Relaxed surfaces of WSe2Hg (P-6m2)

Miller indices refer to the conventional cell with roughly a = 3.3 Å, c = 9.6 Å. A slab's termination, or an adsorbate's site, needn't be the most stable one. Unless it was free, the lattice is the bulk crystal's, which may come from another functional.

A (0001) slab (2 Hg, 4 Se and 2 W atoms), relaxed in r2SCAN+rVV10 with the first 3 atoms held:
8
Lattice="3.2969 0 0 -1.6484 2.8552 0 0 0 30.7741" pbc="T T F"
W 0 0 12.159
Se 0 1.903 13.827
Hg 0 0 16.947
Hg 0 0 7.395
Se 0 1.903 10.49
Se 0 1.903 20.072
W 0 0 21.741
Se 0 1.903 23.406

A (0001) slab (4 Hg, 8 Se and 4 W atoms), relaxed in r2SCAN+rVV10:
16
Lattice="3.2969 0 0 0 5.7103 0 0 0 33.8943" pbc="T T F"
Hg 0 0.048 7.436
Se 0 1.896 10.49
Se 1.648 4.746 10.494
W 1.648 2.844 12.161
W 0 5.702 12.157
Se 0 1.893 13.829
Se 1.648 4.75 13.827
Hg 0 0.011 16.95
Hg 1.648 2.866 16.945
Se 0 1.895 20.067
Se 1.648 4.748 20.066
W 1.648 2.847 21.737
W 0 5.699 21.733
Se 0 1.891 23.401
Se 1.648 4.751 23.404
Hg 1.648 2.903 26.458
